Relaxed structures: Fm-3m Li2S(111) on P63/mmc MoTe2(0001)

3 cells of Li2S(111) on 4 of MoTe2(0001), with [11-2] along [11-20]; the film is strained by +2.3% and +2.3% in the plane and −0.8% along its normal. The learned potential PET-MAD placed the film on the substrate, for up to three pairs of terminations. DFT then relaxed up to 6 Å on each side of the interface, with the rest of the substrate held and the rest of the film rigid, and the same atoms of each slab alone.

The interface (36 Li, 16 Mo, 18 S and 32 Te atoms), relaxed in r2SCAN+rVV10:
102
Lattice="7.0916 0 0 -3.5458 6.1415 0 0 0 60.48" pbc="T T F"
Te 1.768 1.024 7.64
Te 5.314 1.024 7.64
Te -0.005 4.094 7.64
Te 3.541 4.094 7.64
Mo -0.007 2.048 9.429
Mo 3.539 2.048 9.429
Mo -1.78 5.119 9.429
Mo 1.766 5.119 9.429
Te 1.767 1.024 11.223
Te 5.313 1.024 11.223
Te -0.006 4.094 11.223
Te 3.54 4.094 11.223
Te 0 2.047 14.701
Te 3.546 2.047 14.701
Te -1.773 5.118 14.701
Te 1.773 5.118 14.701
Mo 1.773 1.024 16.496
Mo 5.319 1.024 16.496
Mo 0 4.094 16.496
Mo 3.546 4.094 16.496
Te 0 2.047 18.292
Te 3.546 2.047 18.292
Te -1.773 5.118 18.292
Te 1.773 5.118 18.292
Te 1.773 1.024 21.821
Te 5.319 1.024 21.821
Te 0 4.094 21.821
Te 3.546 4.094 21.821
Mo 0 2.047 23.616
Mo 3.546 2.047 23.616
Mo -1.773 5.118 23.616
Mo 1.773 5.118 23.616
Te 1.773 1.024 25.411
Te 5.319 1.024 25.411
Te 0 4.094 25.411
Te 3.546 4.094 25.411
Te 0.017 2.037 28.848
Te 3.56 2.039 28.849
Te -1.759 5.106 28.848
Te 1.785 5.11 28.848
Mo 1.786 1.009 30.639
Mo 5.337 1.015 30.639
Mo 0.014 4.083 30.642
Mo 3.557 4.09 30.639
Te 0.018 2.039 32.434
Te 3.56 2.04 32.415
Te -1.756 5.103 32.435
Te 1.781 5.11 32.434
Li 1.188 1.946 35.421
Li 4.756 4.001 35.422
Li 1.208 6.024 35.419
S 3.565 1.941 36.108
S 0.019 3.991 36.081
S 3.566 6.038 36.077
Li 5.927 1.942 36.912
Li 2.385 3.988 36.912
Li -1.16 6.04 36.912
Li 3.565 1.942 38.548
Li 0.019 3.991 38.536
Li 3.565 6.038 38.535
S 5.931 1.943 39.349
S 2.383 3.992 39.348
S -1.164 6.036 39.349
Li 1.201 1.943 40.148
Li 4.747 3.991 40.148
Li 1.201 6.038 40.148
Li 5.93 1.941 41.79
Li 2.384 3.989 41.79
Li -1.161 6.036 41.79
S 1.203 1.942 42.59
S 4.749 3.989 42.59
S 1.203 6.037 42.59
Li 3.565 1.943 43.391
Li 0.019 3.991 43.391
Li 3.565 6.038 43.391
Li 1.202 1.941 45.033
Li 4.748 3.989 45.033
Li 1.202 6.036 45.033
S 3.567 1.942 45.833
S 0.021 3.989 45.833
S 3.567 6.037 45.833
Li 5.929 1.943 46.634
Li 2.383 3.991 46.634
Li -1.163 6.038 46.634
Li 3.566 1.941 48.276
Li 0.021 3.989 48.276
Li 3.566 6.036 48.276
S 5.93 1.942 49.059
S 2.385 3.99 49.059
S -1.161 6.037 49.059
Li 1.2 1.943 49.871
Li 4.746 3.99 49.871
Li 1.2 6.037 49.871
Li 5.93 1.945 51.489
Li 2.384 3.992 51.489
Li -1.161 6.039 51.489
S 1.201 1.945 52.315
S 4.747 3.992 52.315
S 1.201 6.039 52.315
Li 3.564 1.946 52.933
Li 0.018 3.993 52.933
Li 3.564 6.04 52.933

The strained slab of Fm-3m Li2S(111) alone (36 Li and 18 S atoms), relaxed in r2SCAN+rVV10:
54
Lattice="7.0916 0 0 -3.5458 6.1415 0 0 0 30.72" pbc="T T F"
Li 1.203 1.942 6.639
Li 4.749 3.989 6.639
Li 1.203 6.036 6.639
S 3.568 1.941 7.256
S 0.022 3.988 7.256
S 3.568 6.035 7.256
Li 5.931 1.942 8.084
Li 2.385 3.989 8.084
Li -1.161 6.036 8.084
Li 3.565 1.942 9.701
Li 0.019 3.99 9.701
Li 3.565 6.037 9.701
S 5.929 1.943 10.513
S 2.383 3.99 10.513
S -1.163 6.038 10.513
Li 1.199 1.944 11.296
Li 4.745 3.991 11.296
Li 1.199 6.039 11.296
Li 5.928 1.942 12.938
Li 2.382 3.989 12.938
Li -1.163 6.037 12.938
S 1.201 1.943 13.738
S 4.747 3.99 13.738
S 1.201 6.037 13.738
Li 3.563 1.944 14.539
Li 0.017 3.991 14.539
Li 3.563 6.039 14.539
Li 1.2 1.942 16.18
Li 4.746 3.989 16.18
Li 1.2 6.037 16.18
S 3.565 1.943 16.981
S 0.019 3.99 16.981
S 3.565 6.037 16.981
Li 5.927 1.944 17.781
Li 2.381 3.991 17.781
Li -1.165 6.039 17.781
Li 3.564 1.942 19.423
Li 0.019 3.989 19.423
Li 3.564 6.037 19.423
S 5.928 1.943 20.206
S 2.383 3.99 20.206
S -1.163 6.038 20.206
Li 1.198 1.944 21.019
Li 4.744 3.991 21.019
Li 1.198 6.038 21.019
Li 5.928 1.946 22.636
Li 2.382 3.993 22.636
Li -1.163 6.04 22.636
S 1.199 1.946 23.463
S 4.745 3.993 23.463
S 1.199 6.04 23.463
Li 3.562 1.947 24.081
Li 0.016 3.994 24.081
Li 3.562 6.041 24.081
